Relaxed structures: Bi2Te3 on GaS

In the stack, the two sheets are strained by up to about 3% to share a cell.

The stack (Bi18Ga26S26Te27), relaxed in r2SCAN+rVV10:
97
Lattice="13.0001 0 0 -6.5 11.2584 0 0 0 29.7211" pbc="T T F"
S 7.501 0.289 7.013
S 4.001 1.155 7.019
S 0.5 2.02 7.013
S 9.999 2.888 7.017
S 6.5 3.753 7.013
S 2.999 4.617 7.014
S -0.498 5.487 7.014
S 9 6.353 7.014
S 5.5 7.215 7.018
S 1.997 8.084 7.015
S -1.5 8.947 7.015
S -4.999 9.814 7.014
S 4.5 10.68 7.013
Ga 0 -0.001 8.072
Ga 9.502 0.866 8.074
Ga 6.002 1.733 8.08
Ga 2.498 2.596 8.077
Ga -0.999 3.467 8.074
Ga 8.499 4.332 8.079
Ga 4.999 5.194 8.08
Ga 1.502 6.062 8.078
Ga -2.001 6.927 8.078
Ga 7.5 7.796 8.077
Ga 3.997 8.66 8.075
Ga 0.5 9.529 8.078
Ga -2.999 10.39 8.076
Ga 9.499 0.871 10.506
Ga 6.001 1.734 10.523
Ga 2.504 2.596 10.513
Ga -0.995 3.469 10.508
Ga 8.499 4.334 10.521
Ga 4.999 5.194 10.524
Ga 1.504 6.062 10.519
Ga -2 6.927 10.521
Ga 7.497 7.791 10.515
Ga 3.994 8.658 10.511
Ga 0.498 9.529 10.519
Ga -2.998 10.388 10.516
Ga 6.5 11.255 10.5
S 7.508 0.295 11.582
S 3.998 1.148 11.585
S 0.501 2.01 11.557
S 10.012 2.89 11.569
S 6.502 3.754 11.594
S 2.997 4.612 11.59
S -0.492 5.482 11.585
S 9 6.355 11.591
S 5.493 7.222 11.583
S 1.996 8.09 11.586
S -1.501 8.946 11.591
S -5.011 9.812 11.569
S 4.499 10.688 11.553
Te 4.645 2.677 15.138
Te 8.964 2.669 15.149
Te -1.861 6.429 15.139
Te 2.476 6.422 15.139
Te 6.815 6.421 15.14
Te -4.01 10.183 15.149
Te 0.309 10.17 15.14
Te 0.305 2.684 15.158
Te 4.647 10.166 15.161
Bi 0.312 0.169 16.893
Bi 4.642 0.17 16.882
Bi 8.971 0.17 16.889
Bi -1.856 3.925 16.888
Bi 2.479 3.927 16.885
Bi 6.808 3.922 16.884
Bi -4.021 7.671 16.883
Bi 0.31 7.677 16.88
Bi 4.644 7.673 16.887
Te 2.479 1.42 18.944
Te 6.813 1.422 18.947
Te 11.144 1.422 18.941
Te 0.309 5.172 18.944
Te 4.642 5.172 18.95
Te 8.975 5.176 18.947
Te -1.856 8.928 18.944
Te 2.476 8.925 18.944
Te 6.809 8.928 18.943
Bi 0.31 2.674 21.007
Bi 4.643 2.673 21.005
Bi 8.975 2.672 21.006
Bi -1.857 6.424 21.007
Bi 2.478 6.425 21.006
Bi 6.811 6.423 21.005
Bi -4.022 10.178 21.007
Bi 0.309 10.177 21.007
Bi 4.644 10.177 21.008
Te 0.31 0.17 22.743
Te 4.643 0.169 22.744
Te 8.977 0.171 22.743
Te -1.856 3.923 22.744
Te 2.477 3.922 22.744
Te 6.81 3.923 22.744
Te -4.023 7.676 22.744
Te 0.31 7.676 22.744
Te 4.642 7.676 22.743
